Relaxed structures: I41/a BaAu2O4(100) on P63mc ZnO(10-10)

1 cell of BaAu2O4(100) on 4 of ZnO(10-10), with [010] along [1-210]; the film is strained by +1.2% and +0.6% in the plane and −1.1% along its normal. The learned potential PET-MAD placed the film on the substrate, for up to three pairs of terminations. DFT then relaxed up to 6 Å on each side of the interface, with the rest of the substrate held and the rest of the film rigid, and the same atoms of each slab alone.

The interface (24 Au, 12 Ba, 112 O and 64 Zn atoms), relaxed in r2SCAN+rVV10:
212
Lattice="6.4641 0 0 0 10.4037 0 0 0 56" pbc="T T F"
O 1.613 3.217 7.616
O 4.845 3.217 7.616
O 1.613 8.418 7.616
O 4.845 8.418 7.616
Zn 1.609 5.027 7.94
Zn 4.841 5.027 7.94
Zn 1.609 10.229 7.94
Zn 4.841 10.229 7.94
Zn 3.229 2.608 8.418
Zn 6.461 2.608 8.418
Zn 3.229 7.809 8.418
Zn 6.461 7.809 8.418
O 3.225 0.644 8.544
O 6.457 0.644 8.544
O 3.225 5.846 8.544
O 6.457 5.846 8.544
O 3.231 3.235 10.374
O 6.463 3.235 10.374
Zn 3.231 5.194 10.447
Zn 6.463 5.194 10.447
O 3.231 8.436 10.374
O 6.463 8.436 10.374
Zn 3.231 10.396 10.447
Zn 6.463 10.396 10.447
O 1.615 0.644 11.323
O 4.847 0.644 11.323
Zn 1.615 2.624 11.292
Zn 4.847 2.624 11.292
O 1.615 5.846 11.323
O 4.847 5.846 11.323
Zn 1.615 7.826 11.292
Zn 4.847 7.826 11.292
Zn 1.616 0.002 13.177
Zn 4.848 0.002 13.177
O 1.616 3.228 13.177
O 4.848 3.228 13.177
Zn 1.616 5.204 13.177
Zn 4.848 5.204 13.177
O 1.616 8.43 13.177
O 4.848 8.43 13.177
O 0 0.627 14.111
O 3.232 0.627 14.111
Zn 0 2.603 14.111
Zn 3.232 2.603 14.111
O 0 5.829 14.111
O 3.232 5.829 14.111
Zn 0 7.805 14.111
Zn 3.232 7.805 14.111
Zn 0 0.002 15.976
Zn 3.232 0.002 15.976
O 0 3.228 15.976
O 3.232 3.228 15.976
Zn 0 5.204 15.976
Zn 3.232 5.204 15.976
O 0 8.43 15.976
O 3.232 8.43 15.976
O 1.616 0.627 16.91
O 4.848 0.627 16.91
Zn 1.616 2.603 16.91
Zn 4.848 2.603 16.91
O 1.616 5.829 16.91
O 4.848 5.829 16.91
Zn 1.616 7.805 16.91
Zn 4.848 7.805 16.91
Zn 1.616 0.002 18.776
Zn 4.848 0.002 18.776
O 1.616 3.228 18.776
O 4.848 3.228 18.776
Zn 1.616 5.204 18.776
Zn 4.848 5.204 18.776
O 1.616 8.43 18.776
O 4.848 8.43 18.776
O 0 0.627 19.709
O 3.232 0.627 19.709
Zn 0 2.603 19.709
Zn 3.232 2.603 19.709
O 0 5.829 19.709
O 3.232 5.829 19.709
Zn 0 7.805 19.709
Zn 3.232 7.805 19.709
Zn 0 0.002 21.575
Zn 3.232 0.002 21.575
O 0 3.228 21.575
O 3.232 3.228 21.575
Zn 0 5.204 21.575
Zn 3.232 5.204 21.575
O 0 8.43 21.575
O 3.232 8.43 21.575
O 1.616 0.627 22.508
O 4.848 0.627 22.508
Zn 1.616 2.603 22.508
Zn 4.848 2.603 22.508
O 1.616 5.829 22.508
O 4.848 5.829 22.508
Zn 1.616 7.805 22.508
Zn 4.848 7.805 22.508
O 1.695 3.245 24.337
O 4.868 3.318 24.309
Zn 1.671 0.018 24.387
Zn 1.603 5.21 24.37
Zn 4.742 5.292 24.392
O 4.811 8.391 24.414
O 1.636 8.45 24.366
Zn 4.824 10.367 24.372
Zn 0.023 2.572 25.096
O 0.001 0.622 25.232
O 6.448 5.912 25.223
O 3.262 0.632 25.349
Zn 3.31 2.595 25.25
Zn 0.033 7.88 25.313
O 3.126 5.835 25.434
Zn 3.174 7.821 25.404
O 0.115 3.27 26.892
Zn 6.129 5.098 26.935
O 3.51 3.176 27.092
Zn 0.022 0.19 27.151
O 0.071 8.588 27.178
O 3.184 8.601 27.238
Zn 3.314 0.217 27.343
Zn 3.145 5.123 27.345
O 4.761 6.025 27.791
Zn 4.87 7.88 27.768
Zn 1.721 2.704 27.879
O 1.611 0.825 28.114
Zn 5.105 2.591 28.055
O 4.963 0.67 28.244
Zn 1.608 8.502 28.405
O 1.985 4.397 28.829
O 1.139 6.877 29.525
Au 0.295 5.071 29.639
O 5.911 3.246 29.71
O 1.926 9.259 30.178
O 5.078 5.76 30.486
Ba 0.318 0.91 30.718
Ba 3.582 3.732 31.017
Au 2.026 7.571 31.169
Au 5.206 7.527 31.287
O 5.326 9.404 31.937
O 2.163 5.764 32.096
O 4.583 1.571 32.447
O 1.312 3.154 32.483
Au 3.631 10.218 32.601
Au 0.433 4.931 32.68
O 2.763 8.419 32.829
O 6.048 6.741 32.923
O 1.896 0.632 33.167
O 5.139 4.135 33.252
Au 2.01 2.358 34.18
Au 5.245 2.367 34.179
Ba 0.43 8.956 34.21
Ba 3.63 6.26 34.256
O 5.359 0.595 35.135
O 2.128 4.135 35.132
O 1.35 6.74 35.659
O 4.585 8.392 35.659
Au 0.406 4.964 35.778
Au 3.639 10.168 35.78
O 2.691 1.536 35.9
O 5.923 3.191 35.899
O 5.146 5.791 36.421
O 1.918 9.344 36.429
Ba 0.404 1.067 37.369
Ba 3.637 3.663 37.37
Au 2.017 7.569 37.369
Au 5.257 7.564 37.367
O 2.127 5.796 38.314
O 5.36 9.337 38.311
O 4.582 1.538 38.838
O 1.353 3.19 38.838
Au 0.407 4.966 38.959
Au 3.638 10.166 38.957
O 5.923 6.738 39.079
O 2.691 8.393 39.078
O 1.914 0.589 39.6
O 5.15 4.142 39.608
Au 2.025 2.362 40.546
Au 5.249 2.367 40.548
Ba 3.636 6.269 40.548
Ba 0.405 8.865 40.548
O 5.359 0.595 41.493
O 2.128 4.135 41.49
O 1.35 6.74 42.017
O 4.585 8.392 42.017
Au 0.406 4.964 42.136
Au 3.639 10.168 42.138
O 2.691 1.536 42.258
O 5.923 3.191 42.257
O 5.146 5.791 42.779
O 1.918 9.344 42.787
Ba 0.411 1.067 43.703
Ba 3.637 3.685 43.737
Au 2.033 7.562 43.731
Au 5.264 7.561 43.737
O 2.2 5.817 44.689
O 5.344 9.33 44.683
O 4.496 1.503 45.12
O 1.323 3.189 45.105
Au 0.473 4.997 45.303
Au 3.579 10.124 45.292
O 5.967 6.767 45.458
O 2.652 8.352 45.461
O 1.855 0.524 45.942
O 5.234 4.199 45.952
Au 2.058 2.378 46.808
Au 5.355 2.4 46.788
Ba 0.311 8.979 46.928
Ba 3.698 6.153 47.001
O 2.276 4.18 47.484
O 5.547 0.766 47.872
O 4.481 8.455 48.161
Au 3.814 10.283 48.259
O 2.755 1.516 48.448

The strained slab of I41/a BaAu2O4(100) alone (24 Au, 12 Ba and 48 O atoms), relaxed in r2SCAN+rVV10:
84
Lattice="6.4641 0 0 0 10.4037 0 0 0 32" pbc="T T F"
O 1.379 6.651 6.502
Au 0.199 5.104 6.734
O 5.982 3.266 6.888
O 4.907 5.913 7.18
O 1.692 9.372 7.444
Ba 0.302 1.014 8.014
Ba 3.682 3.749 8.059
Au 1.971 7.596 8.129
Au 5.096 7.598 8.191
O 2.174 5.763 9.039
O 5.236 9.411 9
O 4.516 1.58 9.511
O 1.364 3.183 9.515
Au 0.438 4.954 9.669
Au 3.544 10.217 9.663
O 2.658 8.424 9.841
O 5.989 6.725 9.86
O 1.826 0.642 10.272
O 5.137 4.155 10.264
Au 1.987 2.385 11.236
Au 5.218 2.392 11.225
Ba 0.372 8.917 11.236
Ba 3.605 6.294 11.262
O 5.331 0.622 12.176
O 2.1 4.162 12.173
O 1.322 6.767 12.7
O 4.557 8.419 12.699
Au 0.378 4.991 12.819
Au 3.611 10.195 12.821
O 2.663 1.563 12.941
O 5.895 3.218 12.94
O 5.118 5.818 13.462
O 1.889 9.371 13.469
Ba 0.376 1.095 14.41
Ba 3.609 3.691 14.41
Au 1.989 7.596 14.41
Au 5.229 7.591 14.408
O 2.099 5.824 15.355
O 5.332 9.364 15.352
O 4.554 1.565 15.879
O 1.325 3.217 15.878
Au 0.379 4.993 16
Au 3.61 10.193 15.997
O 5.895 6.765 16.12
O 2.663 8.42 16.119
O 1.886 0.616 16.641
O 5.121 4.169 16.648
Au 1.997 2.389 17.587
Au 5.221 2.394 17.589
Ba 3.608 6.296 17.589
Ba 0.377 8.892 17.589
O 5.331 0.622 18.534
O 2.1 4.162 18.531
O 1.322 6.767 19.058
O 4.557 8.419 19.057
Au 0.378 4.991 19.176
Au 3.611 10.195 19.179
O 2.663 1.563 19.299
O 5.895 3.218 19.298
O 5.118 5.818 19.82
O 1.889 9.371 19.827
Ba 0.383 1.094 20.744
Ba 3.608 3.712 20.778
Au 2.005 7.589 20.771
Au 5.236 7.588 20.778
O 2.172 5.844 21.73
O 5.315 9.357 21.724
O 1.294 3.216 22.146
O 4.468 1.53 22.161
Au 0.445 5.025 22.344
Au 3.55 10.151 22.333
O 5.939 6.795 22.499
O 2.624 8.379 22.502
O 1.826 0.551 22.983
O 5.206 4.226 22.993
Au 2.03 2.405 23.849
Au 5.327 2.427 23.829
Ba 3.67 6.181 24.041
Ba 0.283 9.006 23.969
O 2.248 4.207 24.525
O 5.519 0.794 24.913
O 4.452 8.482 25.202
Au 3.786 10.31 25.3
O 2.727 1.543 25.489

The interface (24 Au, 12 Ba, 112 O and 64 Zn atoms), relaxed in r2SCAN+rVV10:
212
Lattice="6.4641 0 0 0 10.4037 0 0 0 53.76" pbc="T T F"
O 1.613 3.217 6.55
O 4.845 3.217 6.55
O 1.613 8.418 6.55
O 4.845 8.418 6.55
Zn 1.609 5.027 6.873
Zn 4.841 5.027 6.873
Zn 1.609 10.229 6.873
Zn 4.841 10.229 6.873
Zn 3.229 2.608 7.351
Zn 6.461 2.608 7.351
Zn 3.229 7.809 7.351
Zn 6.461 7.809 7.351
O 3.225 0.644 7.478
O 6.457 0.644 7.478
O 3.225 5.846 7.478
O 6.457 5.846 7.478
O 3.231 3.235 9.308
O 6.463 3.235 9.308
O 3.231 8.436 9.308
O 6.463 8.436 9.308
Zn 3.231 5.194 9.381
Zn 6.463 5.194 9.381
Zn 3.231 10.396 9.381
Zn 6.463 10.396 9.381
Zn 1.615 2.624 10.225
Zn 4.847 2.624 10.225
Zn 1.615 7.826 10.225
Zn 4.847 7.826 10.225
O 1.615 0.644 10.257
O 4.847 0.644 10.257
O 1.615 5.846 10.257
O 4.847 5.846 10.257
Zn 1.616 0.002 12.111
Zn 4.848 0.002 12.111
O 1.616 3.228 12.111
O 4.848 3.228 12.111
Zn 1.616 5.204 12.111
Zn 4.848 5.204 12.111
O 1.616 8.43 12.111
O 4.848 8.43 12.111
O 0 0.627 13.044
O 3.232 0.627 13.044
Zn 0 2.603 13.044
Zn 3.232 2.603 13.044
O 0 5.829 13.044
O 3.232 5.829 13.044
Zn 0 7.805 13.044
Zn 3.232 7.805 13.044
Zn 0 0.002 14.91
Zn 3.232 0.002 14.91
O 0 3.228 14.91
O 3.232 3.228 14.91
Zn 0 5.204 14.91
Zn 3.232 5.204 14.91
O 0 8.43 14.91
O 3.232 8.43 14.91
O 1.616 0.627 15.843
O 4.848 0.627 15.843
Zn 1.616 2.603 15.843
Zn 4.848 2.603 15.843
O 1.616 5.829 15.843
O 4.848 5.829 15.843
Zn 1.616 7.805 15.843
Zn 4.848 7.805 15.843
Zn 1.616 0.002 17.709
Zn 4.848 0.002 17.709
O 1.616 3.228 17.709
O 4.848 3.228 17.709
Zn 1.616 5.204 17.709
Zn 4.848 5.204 17.709
O 1.616 8.43 17.709
O 4.848 8.43 17.709
O 0 0.627 18.642
O 3.232 0.627 18.642
Zn 0 2.603 18.642
Zn 3.232 2.603 18.642
O 0 5.829 18.642
O 3.232 5.829 18.642
Zn 0 7.805 18.642
Zn 3.232 7.805 18.642
Zn 0 0.002 20.508
Zn 3.232 0.002 20.508
O 0 3.228 20.508
O 3.232 3.228 20.508
Zn 0 5.204 20.508
Zn 3.232 5.204 20.508
O 0 8.43 20.508
O 3.232 8.43 20.508
O 1.616 0.627 21.441
O 4.848 0.627 21.441
Zn 1.616 2.603 21.441
Zn 4.848 2.603 21.441
O 1.616 5.829 21.441
O 4.848 5.829 21.441
Zn 1.616 7.805 21.441
Zn 4.848 7.805 21.441
O 4.826 3.223 23.281
O 1.625 3.261 23.284
Zn 4.881 5.201 23.269
Zn 1.667 5.257 23.304
O 1.613 8.434 23.313
O 4.841 8.431 23.32
Zn 1.635 10.393 23.336
Zn 4.824 10.387 23.346
Zn 0.003 2.523 24.07
O 0.01 5.914 24.081
Zn 3.215 2.578 24.183
O 3.305 5.847 24.169
O 0.001 0.582 24.303
O 3.226 0.627 24.332
Zn 3.213 7.829 24.302
Zn 0.007 7.886 24.332
O 6.376 3.248 25.875
Zn 0.145 5.241 25.9
O 3.22 3.219 26.067
Zn 3.338 5.189 26.057
O 3.215 8.528 26.124
O 6.413 8.483 26.218
Zn 0.043 0.037 26.25
Zn 3.152 0.062 26.305
O 1.733 6.009 26.464
Zn 4.851 2.437 26.736
Zn 1.5 2.789 26.834
O 5.011 5.653 26.871
Zn 4.864 7.653 27.034
O 4.84 0.626 27.247
O 1.573 0.875 27.231
Zn 1.841 7.705 27.334
O 0.883 4.191 28.38
O 3.613 7.589 28.519
Au 5.37 4.232 28.556
O 0.614 7.476 28.789
O 3.496 4.548 29.055
Ba 5.567 9.643 29.601
Ba 2.317 2.227 29.83
Au 0.98 5.799 29.807
Au 3.97 6.278 29.984
O 0.963 4.195 31.027
O 4.164 7.938 31.038
O 3.328 0.054 31.215
O 0.055 1.633 31.2
Au 5.607 3.424 31.372
O 1.369 6.935 31.435
Au 2.354 8.71 31.35
O 4.685 5.212 31.586
O 0.608 9.529 31.886
O 3.871 2.605 31.96
Au 0.771 0.845 32.919
Au 4.023 0.849 32.931
Ba 2.461 4.787 33.021
Ba 5.704 7.341 33.018
O 0.921 2.621 33.879
O 4.152 9.484 33.882
O 0.143 5.226 34.406
O 3.378 6.878 34.406
Au 5.663 3.45 34.525
Au 2.432 8.653 34.527
O 1.484 0.022 34.647
O 4.716 1.677 34.646
O 3.939 4.276 35.168
O 0.711 7.829 35.176
Ba 2.43 2.149 36.117
Au 4.05 6.05 36.114
Au 0.81 6.054 36.116
Ba 5.661 9.957 36.116
O 0.92 4.282 37.061
O 4.153 7.823 37.058
O 3.375 0.024 37.585
O 0.146 1.676 37.585
Au 5.664 3.451 37.706
Au 2.431 8.652 37.704
O 4.716 5.224 37.826
O 1.484 6.878 37.825
O 0.707 9.478 38.347
O 3.943 2.627 38.355
Au 0.818 0.848 39.293
Au 4.042 0.853 39.295
Ba 2.429 4.755 39.295
Ba 5.662 7.351 39.296
O 0.921 2.621 40.237
O 4.152 9.484 40.24
O 0.143 5.226 40.764
O 3.378 6.878 40.764
Au 5.663 3.45 40.883
Au 2.432 8.653 40.885
O 1.484 0.022 41.005
O 4.716 1.677 41.004
O 3.939 4.276 41.526
O 0.711 7.829 41.534
Ba 2.402 2.146 42.419
Ba 5.635 9.982 42.398
Au 4.061 6.043 42.512
Au 0.841 6.056 42.511
O 0.994 4.34 43.535
O 4.188 7.792 43.488
O 0.182 1.741 43.821
O 3.426 10.37 43.826
Au 5.712 3.51 44.034
Au 2.439 8.632 44.016
O 4.756 5.269 44.239
O 1.478 6.879 44.221
O 3.95 2.642 44.425
O 0.656 9.444 44.459
Au 0.521 0.768 45.548
Au 4.019 0.964 45.51
Ba 5.762 7.681 45.694
Ba 2.526 3.913 46.146
O 0.554 2.497 46.422
O 4.265 9.631 46.507
O 4.174 2.136 47.024
Au 2.402 9.565 47.077
O 0.522 9.973 47.173

The strained slab of I41/a BaAu2O4(100) alone (24 Au, 12 Ba and 48 O atoms), relaxed in r2SCAN+rVV10:
84
Lattice="6.4641 0 0 0 10.4037 0 0 0 32" pbc="T T F"
Au 5.745 4.355 6.57
O 1.185 4.631 6.569
O 4.002 7.369 6.708
O 3.893 4.425 7.125
O 1.021 7.628 7.232
Ba 5.615 9.239 7.827
Ba 2.383 2.451 8.062
Au 1.149 5.933 8.114
Au 4.113 6.144 8.165
O 1.013 4.239 9.249
O 4.171 7.78 9.31
O 3.414 0.005 9.45
O 0.196 1.661 9.467
Au 5.686 3.408 9.667
Au 2.415 8.669 9.663
O 4.681 5.133 9.835
O 1.429 6.924 9.84
O 3.945 2.56 10.194
O 0.674 9.514 10.155
Au 0.829 0.828 11.188
Au 4.073 0.814 11.186
Ba 2.481 4.751 11.328
Ba 5.717 7.31 11.331
O 0.95 2.593 12.163
O 4.181 9.456 12.166
O 0.173 5.198 12.691
O 3.407 6.85 12.69
Au 5.692 3.422 12.809
Au 2.461 8.626 12.811
O 4.745 1.649 12.93
O 1.513 10.398 12.931
O 3.968 4.249 13.453
O 0.74 7.802 13.46
Ba 2.459 2.122 14.401
Au 0.839 6.027 14.4
Au 4.079 6.022 14.399
Ba 5.691 9.929 14.4
O 0.949 4.255 15.345
O 4.182 7.795 15.342
O 0.175 1.648 15.869
O 3.405 10.4 15.869
Au 5.693 3.424 15.99
Au 2.46 8.624 15.988
O 4.745 5.196 16.11
O 1.513 6.851 16.109
O 3.972 2.6 16.639
O 0.736 9.451 16.632
Au 0.847 0.82 17.578
Au 4.071 0.825 17.579
Ba 2.459 4.727 17.579
Ba 5.691 7.323 17.58
O 0.95 2.593 18.521
O 4.181 9.456 18.524
O 0.173 5.198 19.048
O 3.407 6.85 19.048
Au 5.692 3.422 19.167
Au 2.461 8.626 19.169
O 4.745 1.649 19.288
O 1.513 10.398 19.289
O 3.968 4.249 19.811
O 0.74 7.802 19.818
Ba 2.431 2.118 20.703
Ba 5.664 9.954 20.682
Au 0.87 6.028 20.795
Au 4.091 6.015 20.796
O 1.023 4.312 21.819
O 4.217 7.765 21.772
O 0.211 1.714 22.105
O 3.455 10.343 22.11
Au 5.741 3.483 22.318
Au 2.469 8.604 22.3
O 4.785 5.241 22.523
O 1.507 6.852 22.505
O 3.98 2.615 22.709
O 0.685 9.417 22.744
Au 0.55 0.741 23.833
Au 4.048 0.936 23.794
Ba 5.791 7.653 23.978
Ba 2.555 3.885 24.43
O 0.583 2.469 24.706
O 4.294 9.603 24.792
O 4.203 2.109 25.309
Au 2.431 9.537 25.361
O 0.551 9.945 25.458

The interface (24 Au, 12 Ba, 112 O and 64 Zn atoms), relaxed in r2SCAN+rVV10:
212
Lattice="6.4641 0 0 0 10.4037 0 0 0 56" pbc="T T F"
O 1.613 3.217 7.512
O 4.845 3.217 7.512
O 1.613 8.418 7.512
O 4.845 8.418 7.512
Zn 1.609 5.027 7.836
Zn 4.841 5.027 7.836
Zn 1.609 10.229 7.836
Zn 4.841 10.229 7.836
Zn 3.229 2.608 8.314
Zn 6.461 2.608 8.314
Zn 3.229 7.809 8.314
Zn 6.461 7.809 8.314
O 3.225 0.644 8.441
O 6.457 0.644 8.441
O 3.225 5.846 8.441
O 6.457 5.846 8.441
O 3.231 3.235 10.271
O 6.463 3.235 10.271
Zn 3.231 5.194 10.344
Zn 6.463 5.194 10.344
O 3.231 8.436 10.271
O 6.463 8.436 10.271
Zn 3.231 10.396 10.344
Zn 6.463 10.396 10.344
O 1.615 0.644 11.22
O 4.847 0.644 11.22
Zn 1.615 2.624 11.188
Zn 4.847 2.624 11.188
O 1.615 5.846 11.22
O 4.847 5.846 11.22
Zn 1.615 7.826 11.188
Zn 4.847 7.826 11.188
Zn 1.616 0.002 13.074
Zn 4.848 0.002 13.074
O 1.616 3.228 13.074
O 4.848 3.228 13.074
Zn 1.616 5.204 13.074
Zn 4.848 5.204 13.074
O 1.616 8.43 13.074
O 4.848 8.43 13.074
O 0 0.627 14.007
O 3.232 0.627 14.007
Zn 0 2.603 14.007
Zn 3.232 2.603 14.007
O 0 5.829 14.007
O 3.232 5.829 14.007
Zn 0 7.805 14.007
Zn 3.232 7.805 14.007
Zn 0 0.002 15.873
Zn 3.232 0.002 15.873
O 0 3.228 15.873
O 3.232 3.228 15.873
Zn 0 5.204 15.873
Zn 3.232 5.204 15.873
O 0 8.43 15.873
O 3.232 8.43 15.873
O 1.616 0.627 16.806
O 4.848 0.627 16.806
Zn 1.616 2.603 16.806
Zn 4.848 2.603 16.806
O 1.616 5.829 16.806
O 4.848 5.829 16.806
Zn 1.616 7.805 16.806
Zn 4.848 7.805 16.806
Zn 1.616 0.002 18.672
Zn 4.848 0.002 18.672
O 1.616 3.228 18.672
O 4.848 3.228 18.672
Zn 1.616 5.204 18.672
Zn 4.848 5.204 18.672
O 1.616 8.43 18.672
O 4.848 8.43 18.672
O 0 0.627 19.605
O 3.232 0.627 19.605
Zn 0 2.603 19.605
Zn 3.232 2.603 19.605
O 0 5.829 19.605
O 3.232 5.829 19.605
Zn 0 7.805 19.605
Zn 3.232 7.805 19.605
Zn 0 0.002 21.471
Zn 3.232 0.002 21.471
O 0 3.228 21.471
O 3.232 3.228 21.471
Zn 0 5.204 21.471
Zn 3.232 5.204 21.471
O 0 8.43 21.471
O 3.232 8.43 21.471
O 1.616 0.627 22.404
O 4.848 0.627 22.404
Zn 1.616 2.603 22.404
Zn 4.848 2.603 22.404
O 1.616 5.829 22.404
O 4.848 5.829 22.404
Zn 1.616 7.805 22.404
Zn 4.848 7.805 22.404
Zn 1.623 10.4 24.23
Zn 4.828 10.385 24.219
O 1.638 3.256 24.275
O 4.844 3.261 24.267
Zn 1.637 5.223 24.315
Zn 4.837 5.226 24.313
O 1.633 8.42 24.278
O 4.837 8.412 24.276
O 3.235 0.689 25.023
O 6.449 0.711 24.953
Zn 0.005 2.674 25.214
Zn 0.004 7.761 25.169
Zn 3.236 7.764 25.235
Zn 3.247 2.657 25.251
O 0.005 5.812 25.257
O 3.238 5.808 25.317
Zn 6.43 10.346 26.751
Zn 3.207 10.354 26.871
O 0.002 8.421 27.013
O 0.003 3.385 27.087
O 3.241 8.416 27.096
O 3.276 3.359 27.154
Zn 0.003 5.377 27.224
O 1.578 0.714 27.3
Zn 3.252 5.367 27.323
O 4.831 0.655 27.416
Zn 1.631 2.551 27.828
Zn 4.886 2.509 27.886
Zn 1.59 7.912 28.058
Zn 4.88 7.975 28.084
O 1.603 5.976 28.185
O 4.886 6.022 28.193
O 1.549 9.345 29.499
Au 0.092 0.424 29.662
O 1.396 1.978 29.669
O 5.264 1.977 29.745
O 5.074 9.361 29.664
Ba 0.059 3.933 30.872
Au 5.044 7.741 30.863
Ba 3.296 0.937 30.953
Au 1.936 8.037 30.968
O 5.038 6.003 31.868
O 1.722 9.582 32.312
O 4.282 3.424 32.426
O 0.96 1.802 32.528
Au 3.321 5.178 32.496
O 2.339 6.913 32.584
Au 6.461 0.045 32.67
O 5.514 8.688 32.681
O 1.595 4.372 33.15
O 4.745 0.869 33.265
Ba 0.112 6.525 34.119
Au 1.706 2.637 34.167
Au 4.92 2.642 34.165
Ba 3.349 9.086 34.261
O 1.835 0.87 35.105
O 5.066 4.411 35.108
O 4.292 7.017 35.632
O 1.057 8.669 35.632
Au 0.113 0.042 35.751
Au 3.346 5.242 35.753
O 5.63 1.815 35.872
O 2.398 3.469 35.873
O 1.625 6.066 36.401
O 4.853 9.619 36.394
Ba 3.344 1.342 37.343
Ba 0.111 3.938 37.342
Au 1.724 7.84 37.342
Au 4.964 7.845 37.34
O 5.067 6.072 38.284
O 1.834 9.613 38.287
O 1.06 1.815 38.81
O 4.289 3.467 38.811
Au 0.114 0.04 38.932
Au 3.345 5.243 38.929
O 2.398 7.016 39.051
O 5.63 8.671 39.052
O 4.857 0.864 39.581
O 1.621 4.417 39.573
Au 1.732 2.643 40.519
Au 4.956 2.639 40.521
Ba 0.112 6.544 40.521
Ba 3.344 9.14 40.521
O 1.835 0.87 41.463
O 5.066 4.411 41.466
O 4.292 7.017 41.989
O 1.057 8.669 41.99
Au 0.113 0.042 42.108
Au 3.346 5.242 42.111
O 5.63 1.815 42.23
O 2.398 3.469 42.231
O 1.625 6.066 42.76
O 4.853 9.619 42.752
Ba 0.105 3.889 43.616
Au 1.745 7.844 43.702
Au 5.017 7.845 43.704
Ba 3.331 1.262 43.801
O 5.193 6.071 44.61
O 1.843 9.576 44.723
O 4.323 3.451 45.088
Au 3.453 5.263 45.148
O 1.107 1.742 45.322
O 2.538 7.027 45.333
O 5.639 8.628 45.449
Au 0.123 10.392 45.409
O 1.703 4.453 45.55
O 4.892 0.782 46.158
Au 4.87 2.67 46.91
Au 1.555 2.96 46.896
Ba 0.194 6.202 47.104
Ba 3.426 8.868 47.098
O 4.86 4.295 47.998
O 4.66 7.056 48.229
Au 3.359 5.614 48.27
O 1.948 4.17 48.365
O 2.075 7.055 48.452

The strained slab of I41/a BaAu2O4(100) alone (24 Au, 12 Ba and 48 O atoms), relaxed in r2SCAN+rVV10:
84
Lattice="6.4641 0 0 0 10.4037 0 0 0 33.6" pbc="T T F"
O 1.352 1.937 7.37
O 1.49 9.493 7.396
Au 0.065 0.504 7.478
O 5.239 1.946 7.54
O 5.057 9.568 7.698
Ba 3.256 1.073 8.72
Ba 0.01 3.788 8.704
Au 5.073 7.986 8.833
Au 1.869 8.237 8.831
O 5.044 6.108 9.634
O 1.758 9.688 10.218
O 4.287 3.517 10.293
Au 3.337 5.286 10.328
O 0.96 1.878 10.389
O 2.336 7.02 10.399
Au 0.016 0.127 10.576
O 5.583 8.741 10.676
O 1.622 4.444 10.99
O 4.754 0.947 11.116
Au 1.719 2.716 12.028
Au 4.92 2.718 12.029
Ba 0.133 6.544 11.959
Ba 3.354 9.156 12.146
O 1.835 0.944 12.973
O 5.066 4.484 12.976
O 4.292 7.091 13.499
O 1.057 8.743 13.5
Au 0.113 0.115 13.618
Au 3.346 5.315 13.621
O 5.63 1.888 13.739
O 2.398 3.543 13.741
O 1.625 6.139 14.269
O 4.853 9.692 14.262
Ba 3.344 1.416 15.21
Ba 0.111 4.012 15.21
Au 1.724 7.914 15.21
Au 4.964 7.919 15.208
O 5.067 6.146 16.152
O 1.834 9.686 16.155
O 1.06 1.889 16.678
O 4.289 3.541 16.679
Au 0.114 0.113 16.8
Au 3.345 5.317 16.797
O 2.398 7.09 16.919
O 5.63 8.745 16.919
O 4.857 0.938 17.448
O 1.621 4.49 17.441
Au 1.732 2.717 18.387
Au 4.956 2.712 18.389
Ba 0.112 6.618 18.389
Ba 3.343 9.214 18.389
O 1.835 0.944 19.331
O 5.066 4.484 19.334
O 4.292 7.091 19.857
O 1.057 8.743 19.858
Au 0.113 0.115 19.976
Au 3.346 5.315 19.979
O 5.63 1.888 20.098
O 2.398 3.543 20.099
O 1.625 6.139 20.627
O 4.853 9.692 20.62
Ba 0.105 3.963 21.484
Au 1.745 7.918 21.569
Au 5.017 7.919 21.571
Ba 3.331 1.335 21.669
O 5.193 6.145 22.478
O 1.843 9.649 22.591
O 4.323 3.525 22.955
Au 3.453 5.337 23.016
O 1.107 1.816 23.189
O 2.538 7.101 23.2
Au 0.123 0.062 23.277
O 5.639 8.701 23.316
O 1.703 4.527 23.417
O 4.892 0.855 24.026
Au 4.87 2.743 24.778
Au 1.555 3.033 24.764
Ba 0.194 6.275 24.971
Ba 3.425 8.941 24.965
O 4.86 4.368 25.865
Au 3.359 5.687 26.138
O 4.66 7.13 26.097
O 1.948 4.244 26.233
O 2.074 7.129 26.32
